Relaxed structures from a DFT study of these cases:
- an O vacancy with added N near the interface of amorphous Al2O3 on amorphous InGaZn4O7
- an O vacancy near the interface of amorphous Al2O3 on amorphous InGaZn4O7

They can include metastable forms and reference structures, such as a clean host or a free molecule. Learned potentials proposed many of the starting structures, and made any amorphous part.

A periodic cell (Al52Ga11In11NO154Zn44, net moment 1 μB), relaxed in HSE06:
273
Lattice="11 0 0 0 11 0 0 0 25.5228" pbc="T T T"
Al 3.619 1.345 0.032
Zn 3.569 4.389 0.037
Zn 0.557 1.343 0.181
O 5.518 3.888 0.167
O 8.562 7.761 0.168
Al 10.69 4.588 0.333
Zn 2.242 6.974 0.361
Zn 10.518 7.904 0.429
Zn 5.091 8.632 0.362
Ga 6.64 0.495 0.496
O 7 9.727 0.564
In 7.574 5.825 0.662
O 3.202 8.841 0.767
Zn 8.619 2.289 1.41
O 2.999 5.611 1.423
O 6.011 7.202 1.414
O 3.962 1.857 1.689
O 10.436 1.554 1.823
O 6.87 1.359 2.099
O 7.776 3.974 2.058
O 10.871 4.479 2.116
O 0.873 7.602 2.095
In 7.749 8.451 2.103
In 5.724 3.196 2.261
Zn 4.465 6.522 2.376
O 8.652 6.584 2.545
Zn 1.367 5.701 2.57
Zn 2.371 8.902 2.61
Zn 10.726 10.896 2.795
O 9.54 9.359 2.939
Ga 3.059 0.961 3.047
O 1.686 10.685 3.039
Zn 0.338 2.794 3.153
O 4.878 4.875 3.306
Zn 10.496 7.699 3.54
In 8.943 4.823 3.634
O 3.799 7.913 3.618
O 6.96 9.579 3.628
O 4.406 0.015 3.841
O 2.184 2.451 3.791
Zn 6.312 0.642 3.851
O 5.548 2.542 4.359
O 1.964 5.463 4.443
Zn 5.291 8.94 4.439
In 3.445 3.86 4.632
Ga 8.642 10.004 4.585
O 10.214 3.396 4.685
O 10.275 0.156 4.781
Zn 5.76 5.717 4.834
O 0.926 8.376 4.865
O 9.966 6.301 5.016
Zn 2.613 7.314 5.078
Zn 1.012 10.32 5.21
O 7.585 5.016 5.278
O 7.673 0.418 5.351
O 6.349 7.367 5.56
Zn 4.263 0.474 5.726
In 0.392 4.831 5.734
O 8.929 8.62 5.764
Zn 9.421 1.54 5.933
Ga 8.125 6.859 5.902
O 4.644 4.639 6.084
O 2.412 0.228 6.208
In 6.449 3.22 6.181
O 5.087 9.742 6.196
In 10.742 7.935 6.595
O 1.809 3.587 6.676
O 3.249 7.729 6.849
Zn 6.633 10.804 6.908
O 5.376 1.458 7.023
Zn 1.521 1.665 7.036
O 8.188 2.454 7.141
Zn 5.33 8.134 7.234
O 0.564 6.161 7.417
Zn 2.774 9.589 7.45
O 0.74 9.474 7.476
O 10.703 1.472 7.598
O 8.74 6.912 7.724
Zn 4.689 5.12 7.972
O 6.259 4.045 8.189
Zn 2.329 6.79 8.239
O 6.767 9.646 8.445
Zn 9.703 2.861 8.547
Ga 1.975 3.837 8.531
O 5.606 6.758 8.54
Zn 4.239 1.185 8.58
Zn 0.045 10.831 8.647
Zn 6.994 2.368 8.801
Zn 7.314 5.631 8.835
O 2.562 2.123 8.901
O 3.841 10.302 8.925
Zn 10.255 5.722 8.957
O 3.121 5.124 9.117
In 8.332 8.517 9.136
O 8.793 4.471 9.345
O 0.401 4.013 9.425
O 9.513 10.125 9.696
O 5.687 1.407 9.936
O 2.367 7.741 9.86
O 8.561 2.044 10.074
Zn 5.708 10.242 10.09
O 10.467 7.122 10.273
O 1.178 10.965 10.256
O 7.548 7.095 10.414
Zn 5.537 7.279 10.403
In 2.856 9.614 10.694
Ga 8.574 0.374 10.82
In 2.146 1.691 10.983
Ga 8.426 3.679 11.109
Ga 1.103 7.263 11.07
Zn 3.477 5.106 11.237
O 4.77 8.846 11.244
Ga 5.405 2.472 11.397
O 6.608 3.893 11.363
Zn 0.412 4.403 11.389
Zn 10.792 9.969 11.402
O 7.189 10.379 11.362
O 3.705 3.182 11.504
Zn 8.997 6.953 11.727
O 3.48 0.317 11.828
O 9.602 4.932 11.847
O 4.952 6.145 11.949
O 1.21 8.813 12.047
O 1.715 5.77 12.057
O 9.8 0.429 12.167
O 0.735 2.66 12.16
O 9.427 8.647 12.649
Zn 6.473 5.298 12.786
O 8.463 2.632 12.882
Zn 4.739 7.855 12.984
Zn 7.768 9.578 13.017
O 5.628 1.633 13.135
Ga 10.193 1.977 13.124
Al 4.117 0.534 13.427
O 8.004 6.236 13.618
Zn 0.04 8.58 13.699
Zn 9.67 5.282 13.799
O 3.018 7.532 13.893
Al 2.011 6.074 14.044
Ga 7.117 2.423 14.107
Zn 4.307 3.255 14.088
O 6.353 8.324 14.112
Zn 1.567 2.693 14.159
O 2.727 4.434 14.244
O 0.228 6.668 14.239
O 3.189 1.66 14.3
O 6.184 4.066 14.347
O 4.24 9.98 14.336
O 0.202 1.244 14.417
O 10.53 3.726 14.398
O 7.243 10.637 14.592
O 1.258 9.63 14.848
Al 7.576 7.311 14.98
Al 2.872 8.919 14.956
Al 5.816 9.772 15.241
Al 0.383 0.002 15.559
O 7.814 1.898 15.752
O 9.049 7.82 15.851
O 9.732 10.41 15.941
Al 8.158 0.192 15.955
O 4.345 5.693 16.022
O 1.818 6.013 16.001
Al 10.744 3.774 16.116
Al 5.886 4.765 16.068
Al 0.176 6.708 16.063
O 4.583 3.248 16.168
Al 2.956 4.443 16.157
O 6.831 6.359 16.242
O 1.482 3.269 16.266
O 5.366 0.181 16.499
O 10.081 5.416 16.583
O 3.184 8.413 16.603
O 6.392 8.91 16.698
O 7.366 4.134 17.012
Al 9.733 8.968 16.97
O 0.893 0.553 17.065
Al 4.82 1.767 17.094
O 0.329 8.187 17.073
O 9.842 2.867 17.254
Al 3.499 6.498 17.411
Al 1.6 2.014 17.535
Al 7.956 2.507 17.529
Al 8.513 5.373 17.535
O 7.778 0.045 17.701
Al 6.408 7.469 17.792
Al 1.916 8.652 17.836
O 3.268 1.535 17.93
O 3.064 4.732 17.942
Al 6.116 10.278 17.947
O 6.135 2.299 18.22
O 5.013 6.577 18.438
O 7.762 6.611 18.573
O 2.411 7.199 18.634
O 9.481 9.436 18.669
O 2.179 10.038 18.846
O 1.084 2.95 18.933
O 8.775 1.915 19.109
Al 10.183 3.09 19.107
O 9.161 4.593 19.091
O 5.945 8.856 19.073
Al 8.953 0.152 19.245
N 5.134 0.166 19.323
Al 3.287 0.349 19.254
Al 2.507 4.188 19.496
Al 5.736 3.097 19.727
O 6.443 4.697 20.042
O 3.942 3.103 20.114
O 1.133 5.298 20.077
Al 8.172 5.633 20.149
Al 5.185 5.937 20.074
Al 9.995 8.508 20.065
O 0.72 8.406 20.162
O 10.661 0.256 20.269
Al 2.02 6.961 20.339
Al 1.16 10.142 20.433
O 9.317 7.005 20.466
O 3.569 5.577 20.638
Al 5.038 8.646 20.576
O 7.796 10.811 20.575
O 2.402 0.431 20.791
Al 6.159 0.377 20.925
O 10.525 3.037 20.945
O 3.311 8.335 20.98
O 5.936 2.114 21.179
O 5.856 7.16 21.184
Al 0.565 4.366 21.427
Al 10.75 1.437 21.669
O 9.532 9.18 21.657
O 5.309 9.987 21.657
Al 4.275 2.633 21.851
O 2.18 3.769 22.044
O 8.371 5.548 22.021
O 1.836 6.638 22.141
Al 9.029 7.296 22.191
Al 8.437 10.492 22.231
O 0.942 10.077 22.37
O 9.25 1.136 22.541
Al 3.281 5.334 22.507
Al 2.342 0.325 22.578
Al 2.978 8.065 22.746
O 3.96 1.143 22.756
O 4.709 4.083 22.828
O 1.067 1.624 22.936
O 6.841 0.337 22.963
O 10.783 4.819 22.965
O 7.634 7.929 23.01
Al 5.977 7.216 23.078
O 4.215 6.825 23.157
Al 8.954 4.592 23.343
O 10.435 7.486 23.277
O 7.559 3.388 23.408
Al 10.619 9.3 23.375
Al 5.057 10.56 23.377
Al 7.901 1.668 23.543
O 3.255 9.847 23.479
Al 0.821 6.354 23.654
Al 1.647 3.27 23.768
O 8.964 9.946 23.896
Al 6.042 4.221 24.004
O 2.279 5.092 24.087
O 5.754 8.87 24.079
O 6.537 5.881 24.214
O 1.94 7.869 24.215
Al 7.7 8.886 24.548
O 3.015 2.733 24.757
Al 2.119 9.57 24.997
O 5.048 0.413 25.068
O 0.395 3.169 25.095
O 9.078 4.749 25.124
O 0.299 9.533 25.083
O 8.009 1.468 25.264
O 0.349 6.154 25.422
O 2.174 0.319 25.493

A periodic cell (Al52Ga11In11NO154Zn44, charge -1), relaxed in HSE06:
273
Lattice="11 0 0 0 11 0 0 0 25.5228" pbc="T T T"
O 2.183 0.32 0.019
Zn 3.596 4.397 0.024
Al 3.621 1.354 0.052
Zn 0.563 1.356 0.163
O 5.541 3.911 0.158
O 8.568 7.767 0.184
Al 10.71 4.613 0.312
Zn 2.308 6.945 0.264
Zn 10.539 7.916 0.417
Zn 5.097 8.647 0.385
Ga 6.684 0.53 0.483
In 7.567 5.851 0.626
O 7.035 9.763 0.589
O 3.202 8.829 0.76
Zn 8.643 2.341 1.449
O 3.015 5.629 1.41
O 6.031 7.215 1.441
O 3.956 1.894 1.706
O 10.458 1.583 1.831
O 6.88 1.393 2.106
O 7.775 4.03 2.061
O 10.886 4.503 2.096
O 0.851 7.62 2.097
In 7.759 8.474 2.111
In 5.727 3.217 2.255
Zn 4.466 6.54 2.377
Zn 1.373 5.741 2.541
O 8.709 6.639 2.594
Zn 2.349 8.9 2.58
Zn 10.72 10.925 2.794
Ga 3.057 0.974 3.046
O 9.534 9.398 2.955
Zn 0.351 2.831 3.143
O 1.685 10.69 3.054
O 4.876 4.891 3.307
Zn 10.462 7.697 3.519
In 8.941 4.854 3.641
O 3.79 7.93 3.613
O 6.954 9.591 3.642
O 4.407 0.03 3.838
Zn 6.314 0.654 3.841
O 2.181 2.456 3.805
O 5.547 2.556 4.36
O 1.958 5.476 4.429
Zn 5.279 8.956 4.434
In 3.442 3.875 4.622
Ga 8.642 10.018 4.596
O 10.216 3.427 4.67
O 10.277 0.174 4.793
Zn 5.755 5.732 4.838
O 0.913 8.384 4.857
O 9.954 6.319 5.059
Zn 2.602 7.327 5.068
Zn 1.03 10.331 5.161
O 7.575 5.026 5.28
O 7.668 0.431 5.358
O 6.348 7.379 5.567
Zn 4.258 0.49 5.722
In 0.392 4.848 5.733
O 8.918 8.644 5.792
Zn 9.415 1.539 5.946
Ga 8.124 6.872 5.914
O 4.635 4.651 6.081
O 2.405 0.231 6.199
In 6.446 3.23 6.177
O 5.066 9.75 6.195
In 10.743 7.949 6.587
O 1.797 3.592 6.67
O 3.244 7.727 6.843
Zn 6.62 10.805 6.903
O 5.371 1.465 7.023
Zn 1.508 1.666 7.024
O 8.188 2.471 7.14
Zn 5.327 8.142 7.236
O 0.558 6.171 7.422
Zn 2.773 9.591 7.437
O 0.751 9.46 7.501
O 10.695 1.473 7.603
O 8.721 6.91 7.738
Zn 4.677 5.125 7.969
O 6.248 4.05 8.184
Zn 2.32 6.796 8.237
O 6.747 9.636 8.433
Ga 1.966 3.836 8.525
O 5.594 6.76 8.541
Zn 4.231 1.188 8.58
Zn 9.701 2.867 8.553
Zn 0.042 10.828 8.644
Zn 6.986 2.375 8.799
Zn 7.305 5.634 8.835
O 2.545 2.116 8.882
O 3.832 10.304 8.921
Zn 10.241 5.729 8.954
O 3.109 5.123 9.109
In 8.314 8.519 9.141
O 0.388 4.013 9.413
O 8.781 4.473 9.351
O 9.501 10.126 9.68
O 5.683 1.404 9.93
O 2.36 7.731 9.865
O 8.549 2.044 10.07
Zn 5.69 10.238 10.083
O 10.458 7.112 10.285
O 1.167 10.959 10.256
O 7.537 7.094 10.416
Zn 5.527 7.268 10.408
In 2.842 9.608 10.688
Ga 8.562 0.37 10.808
In 2.137 1.685 10.973
Ga 8.412 3.674 11.114
Ga 1.096 7.257 11.077
Zn 3.47 5.093 11.242
O 4.756 8.839 11.235
O 7.183 10.363 11.339
Ga 5.392 2.465 11.397
O 6.595 3.886 11.362
Zn 0.4 4.401 11.381
Zn 10.774 9.957 11.401
O 3.691 3.169 11.454
Zn 8.98 6.945 11.738
O 3.479 0.311 11.809
O 9.594 4.918 11.851
O 4.943 6.133 11.95
O 1.202 8.811 12.046
O 9.792 0.433 12.146
O 0.724 2.657 12.142
O 1.709 5.758 12.052
O 9.419 8.657 12.629
Zn 6.457 5.279 12.802
O 8.454 2.625 12.887
Zn 4.729 7.849 12.98
Zn 7.743 9.565 13.009
O 5.624 1.615 13.124
Ga 10.187 1.973 13.113
Al 4.112 0.524 13.411
O 7.997 6.233 13.601
Zn 0.019 8.579 13.701
Zn 9.657 5.268 13.807
O 3.004 7.526 13.879
Al 2.009 6.058 14.038
Ga 7.114 2.388 14.119
Zn 1.566 2.687 14.146
O 6.35 8.333 14.063
Zn 4.318 3.226 14.152
O 2.735 4.416 14.228
O 0.214 6.664 14.217
O 3.181 1.65 14.275
O 4.221 9.975 14.322
O 0.205 1.228 14.386
O 10.542 3.718 14.393
O 6.185 4.036 14.354
O 7.227 10.639 14.578
O 1.239 9.627 14.847
Al 2.854 8.914 14.945
Al 7.546 7.309 14.967
Al 5.794 9.779 15.238
Al 0.357 0.004 15.553
O 7.817 1.873 15.762
O 9.017 7.829 15.828
O 9.711 10.403 15.939
Al 8.119 0.16 15.976
O 4.333 5.665 16.012
O 1.807 5.992 15.964
Al 0.18 6.698 16.04
Al 10.777 3.755 16.111
Al 5.893 4.753 16.079
O 4.598 3.214 16.203
Al 2.951 4.441 16.16
O 6.776 6.348 16.184
O 1.506 3.25 16.263
O 5.389 0.164 16.502
O 10.121 5.399 16.575
O 3.162 8.405 16.587
O 6.331 8.86 16.648
O 0.859 0.598 17.039
O 7.386 4.119 17.008
Al 9.712 8.954 16.966
Al 4.846 1.725 17.146
O 0.307 8.166 17.052
O 9.824 2.917 17.257
Al 3.533 6.5 17.416
Al 1.64 2.001 17.55
Al 7.946 2.481 17.536
Al 8.627 5.237 17.58
O 7.753 10.998 17.715
Al 6.495 7.409 17.767
Al 1.887 8.632 17.814
O 3.058 4.744 17.935
O 3.283 1.485 17.954
Al 6.107 10.153 17.98
O 6.161 2.291 18.251
O 5.038 6.586 18.417
O 7.845 6.505 18.5
O 2.413 7.198 18.619
O 9.498 9.434 18.666
O 2.05 10.039 18.8
O 1.097 2.951 18.926
O 8.802 1.881 19.081
Al 10.213 3.04 19.123
O 6.319 8.693 19.057
Al 3.291 0.225 19.23
O 9.205 4.542 19.165
Al 8.93 0.126 19.259
N 4.998 10.744 19.367
Al 2.524 4.21 19.498
Al 5.736 3.132 19.73
O 3.948 3.144 20.11
O 6.436 4.738 20.063
O 1.148 5.301 20.081
Al 8.176 5.632 20.144
Al 5.199 6.033 20.091
Al 9.983 8.517 20.075
O 0.705 8.386 20.195
O 10.645 0.244 20.279
Al 2.046 6.986 20.334
Al 5.096 8.876 20.407
Al 1.139 10.134 20.425
O 9.283 7.024 20.459
O 3.583 5.612 20.63
O 7.762 10.865 20.599
Al 6.054 0.324 20.762
O 2.399 0.404 20.773
O 3.343 8.397 20.939
O 10.559 3 20.959
O 5.902 2.054 21.128
O 5.837 7.261 21.174
Al 0.577 4.353 21.417
Al 10.765 1.402 21.692
O 9.498 9.204 21.657
Al 4.277 2.631 21.834
O 5.441 9.972 21.768
O 2.195 3.779 22.047
O 8.374 5.564 22.025
O 1.863 6.66 22.128
Al 9.011 7.321 22.185
Al 8.379 10.513 22.261
O 0.931 10.097 22.372
Al 3.299 5.358 22.493
Al 2.368 0.32 22.556
O 9.265 1.137 22.569
Al 3.022 8.106 22.701
O 3.965 1.161 22.762
O 4.723 4.085 22.813
O 10.798 4.835 22.949
O 1.094 1.621 22.952
Al 5.968 7.28 23.035
O 7.638 7.953 23.028
O 6.884 0.352 23.148
O 4.22 6.845 23.159
Al 8.973 4.612 23.334
O 10.436 7.501 23.258
O 7.58 3.404 23.412
Al 10.611 9.317 23.366
Al 5.119 10.601 23.407
O 3.272 9.875 23.483
Al 7.947 1.691 23.591
Al 0.83 6.385 23.618
Al 1.668 3.273 23.762
O 8.981 9.946 23.916
Al 6.057 4.246 23.982
O 2.304 5.11 24.085
O 5.77 8.875 24.134
O 6.53 5.91 24.198
O 1.952 7.898 24.175
Al 7.699 8.906 24.562
O 3.02 2.741 24.774
Al 2.129 9.582 24.982
O 5.055 0.43 25.115
O 0.402 3.185 25.081
O 9.094 4.78 25.116
O 0.31 9.543 25.08
O 8.076 1.525 25.316
O 0.376 6.176 25.399

A periodic cell (Al52Ga11In11NO154Zn44, charge -1), relaxed in HSE06:
273
Lattice="11 0 0 0 11 0 0 0 25.5228" pbc="T T T"
Zn 3.64 4.481 0.041
O 2.208 0.368 0.077
Al 3.648 1.397 0.087
Zn 0.58 1.381 0.205
O 5.609 4.033 0.162
O 8.562 7.775 0.161
Al 10.706 4.622 0.326
Zn 2.241 7.027 0.407
Zn 10.523 7.949 0.407
Zn 5.112 8.682 0.388
Ga 6.723 0.559 0.511
In 7.549 5.846 0.616
O 7.066 9.792 0.596
O 3.233 8.883 0.81
O 3.02 5.657 1.446
O 6.037 7.228 1.423
Zn 8.668 2.359 1.483
O 4.005 1.924 1.738
O 10.467 1.588 1.853
O 6.914 1.413 2.134
O 7.791 4.044 2.075
O 10.888 4.504 2.11
O 0.897 7.631 2.095
In 7.775 8.474 2.103
In 5.752 3.238 2.273
Zn 4.485 6.56 2.39
Zn 1.378 5.726 2.578
O 8.733 6.65 2.579
Zn 2.382 8.93 2.643
Zn 10.753 10.922 2.812
O 9.554 9.4 2.936
Ga 3.075 0.986 3.058
O 1.703 10.71 3.066
Zn 0.361 2.828 3.163
O 4.893 4.905 3.311
Zn 10.48 7.705 3.514
In 8.96 4.869 3.646
O 3.811 7.931 3.641
O 6.966 9.589 3.63
O 4.423 0.033 3.841
O 2.193 2.467 3.805
Zn 6.321 0.661 3.853
O 5.55 2.567 4.369
O 1.972 5.472 4.448
Zn 5.308 8.952 4.451
In 3.458 3.874 4.628
Ga 8.649 10.016 4.582
O 10.218 3.416 4.68
O 10.278 0.167 4.792
Zn 5.759 5.741 4.848
O 0.92 8.373 4.853
O 9.981 6.303 5.048
Zn 2.611 7.322 5.086
Zn 0.996 10.308 5.249
O 7.585 5.042 5.28
O 7.671 0.419 5.357
O 6.348 7.389 5.572
Zn 4.264 0.483 5.725
In 0.403 4.832 5.742
O 8.933 8.626 5.753
Zn 9.416 1.542 5.931
Ga 8.122 6.874 5.91
O 4.643 4.659 6.084
O 2.419 0.224 6.21
In 6.45 3.234 6.181
O 5.075 9.751 6.203
In 10.738 7.917 6.589
O 1.82 3.577 6.661
O 3.242 7.729 6.858
Zn 6.631 10.803 6.912
O 5.378 1.459 7.026
Zn 1.514 1.657 7.026
O 8.185 2.463 7.125
Zn 5.335 8.152 7.252
O 0.569 6.154 7.426
O 0.731 9.483 7.44
Zn 2.773 9.586 7.452
O 10.698 1.46 7.584
O 8.744 6.92 7.72
Zn 4.678 5.118 7.973
O 6.247 4.041 8.183
Zn 2.326 6.784 8.248
O 6.75 9.613 8.43
Zn 9.698 2.852 8.528
Ga 1.978 3.817 8.516
O 5.59 6.752 8.534
Zn 4.226 1.167 8.573
Zn 0.036 10.821 8.64
Zn 6.975 2.362 8.794
Zn 7.303 5.625 8.833
O 2.546 2.096 8.879
O 3.828 10.284 8.939
Zn 10.251 5.702 8.959
O 3.109 5.11 9.106
In 8.327 8.504 9.146
O 8.781 4.456 9.314
O 0.393 3.981 9.39
O 9.498 10.121 9.673
O 5.673 1.381 9.918
O 2.335 7.727 9.868
O 8.551 2.019 10.036
Zn 5.676 10.22 10.078
O 1.162 10.94 10.248
O 10.447 7.118 10.254
O 7.528 7.067 10.391
Zn 5.52 7.268 10.398
In 2.831 9.588 10.715
Ga 8.558 0.36 10.803
In 2.133 1.662 10.974
Ga 8.426 3.642 11.084
Ga 1.072 7.245 11.087
Zn 3.449 5.069 11.232
O 6.597 3.84 11.323
O 4.748 8.821 11.254
O 7.164 10.371 11.332
Ga 5.377 2.43 11.39
O 3.682 3.147 11.447
Zn 0.441 4.337 11.357
Zn 10.766 9.95 11.406
Zn 8.988 6.9 11.701
O 3.467 0.298 11.826
O 9.642 4.871 11.779
O 4.924 6.111 11.912
O 1.698 5.728 12.022
O 1.177 8.798 12.057
O 9.773 0.418 12.154
O 0.739 2.615 12.166
O 9.364 8.641 12.573
Zn 6.428 5.242 12.728
O 8.476 2.642 12.838
Zn 4.682 7.786 12.985
Zn 7.707 9.551 12.986
O 5.631 1.585 13.109
Ga 10.197 1.943 13.142
Al 4.104 0.513 13.427
O 8.027 6.123 13.454
Zn 9.706 5.161 13.726
Zn 10.908 8.572 13.715
O 2.962 7.483 13.878
Ga 7.107 2.436 14.048
Al 1.911 6.041 14.03
O 6.366 8.242 14.037
O 0.133 6.625 14.09
Zn 1.556 2.635 14.233
Zn 4.278 3.249 14.188
O 3.203 1.647 14.316
O 6.144 4.052 14.317
O 2.727 4.44 14.265
O 4.156 9.94 14.314
O 0.196 1.148 14.408
O 10.571 3.635 14.413
O 7.215 10.487 14.64
Al 7.668 7.212 14.788
O 1.156 9.554 14.87
Al 2.774 8.857 14.954
Al 5.718 9.666 15.184
O 7.888 1.914 15.613
O 9.177 7.729 15.611
Al 0.306 10.934 15.61
Al 8.161 0.219 15.896
O 1.592 5.96 15.897
Al 10.919 6.755 15.949
O 9.667 10.338 15.968
Al 10.778 3.735 16.145
Al 5.876 4.726 16.062
O 4.352 5.754 16.081
O 6.871 6.308 16.054
O 4.617 3.263 16.228
Al 2.862 4.599 16.19
O 1.532 3.253 16.323
O 5.505 0.246 16.45
O 10.009 5.335 16.513
O 2.918 8.309 16.596
O 5.565 8.75 16.657
O 0.902 0.599 17.036
O 7.332 4.024 17.037
Al 4.883 1.763 17.115
Al 9.405 8.91 17.074
O 0.078 8.08 17.18
O 9.826 2.878 17.31
Al 3.616 6.702 17.465
Al 6.589 7.409 17.484
Al 1.707 1.969 17.588
Al 7.936 2.337 17.582
Al 8.586 5.136 17.578
O 7.668 8.861 17.614
O 7.837 0.376 17.673
Al 6.266 10.128 17.722
Al 1.675 8.55 17.859
O 3.374 1.382 17.991
O 3.093 4.883 17.956
O 6.113 2.253 18.324
O 7.728 6.389 18.463
O 5.127 6.933 18.492
O 2.44 7.243 18.706
O 9.724 9.694 18.738
O 2.042 9.985 18.793
O 1.158 2.979 18.937
Al 3.412 0.016 19.146
Al 10.248 3.1 19.165
O 9.279 4.618 19.182
Al 9.059 0.254 19.323
O 8.82 1.995 19.253
N 5.173 10.301 19.277
Al 2.516 4.258 19.463
Al 5.701 3.179 19.747
O 3.924 3.236 20.113
O 6.409 4.789 20.109
O 1.18 5.329 20.125
Al 8.2 5.688 20.108
Al 5.234 6.135 20.07
Al 10.002 8.636 20.076
O 0.705 8.388 20.238
O 10.783 0.356 20.365
Al 2.036 7.007 20.393
O 9.125 7.215 20.394
Al 1.215 10.142 20.454
Al 4.867 8.92 20.598
O 7.809 10.846 20.598
Al 6.099 0.271 20.67
O 3.634 5.728 20.667
O 2.621 0.297 20.762
O 10.615 3.075 21.002
O 5.793 1.974 21.054
O 5.835 7.465 21.096
O 3.219 8.475 21.053
Al 0.641 4.396 21.477
Al 10.805 1.49 21.745
O 9.584 9.288 21.7
Al 4.209 2.661 21.832
O 5.346 10.107 21.791
O 8.468 5.627 21.987
O 2.258 3.792 22.09
O 1.871 6.665 22.186
Al 9.04 7.394 22.163
Al 8.423 10.56 22.295
O 1.024 10.085 22.397
Al 3.341 5.4 22.511
Al 2.426 0.317 22.562
O 9.292 1.191 22.592
O 4.751 4.11 22.801
Al 2.98 8.137 22.803
O 3.957 1.23 22.853
O 1.159 1.637 22.956
O 10.837 4.864 22.995
Al 5.995 7.369 23.043
O 7.656 8.049 22.979
O 4.258 6.911 23.141
O 6.92 0.383 23.168
Al 9 4.662 23.323
O 10.459 7.531 23.262
O 7.6 3.45 23.375
Al 10.654 9.354 23.372
Al 5.135 10.703 23.449
Al 7.966 1.741 23.607
O 3.303 9.906 23.561
Al 0.847 6.399 23.673
Al 1.722 3.302 23.811
O 9.022 9.988 23.947
Al 6.085 4.3 23.953
O 2.342 5.143 24.113
O 6.58 5.966 24.122
O 5.802 8.928 24.138
O 1.96 7.914 24.26
Al 7.725 8.952 24.564
O 3.06 2.803 24.845
Al 2.153 9.632 25.043
O 0.422 3.2 25.094
O 9.094 4.793 25.113
O 0.333 9.583 25.103
O 5.091 0.484 25.152
O 8.082 1.588 25.33
O 0.362 6.192 25.43
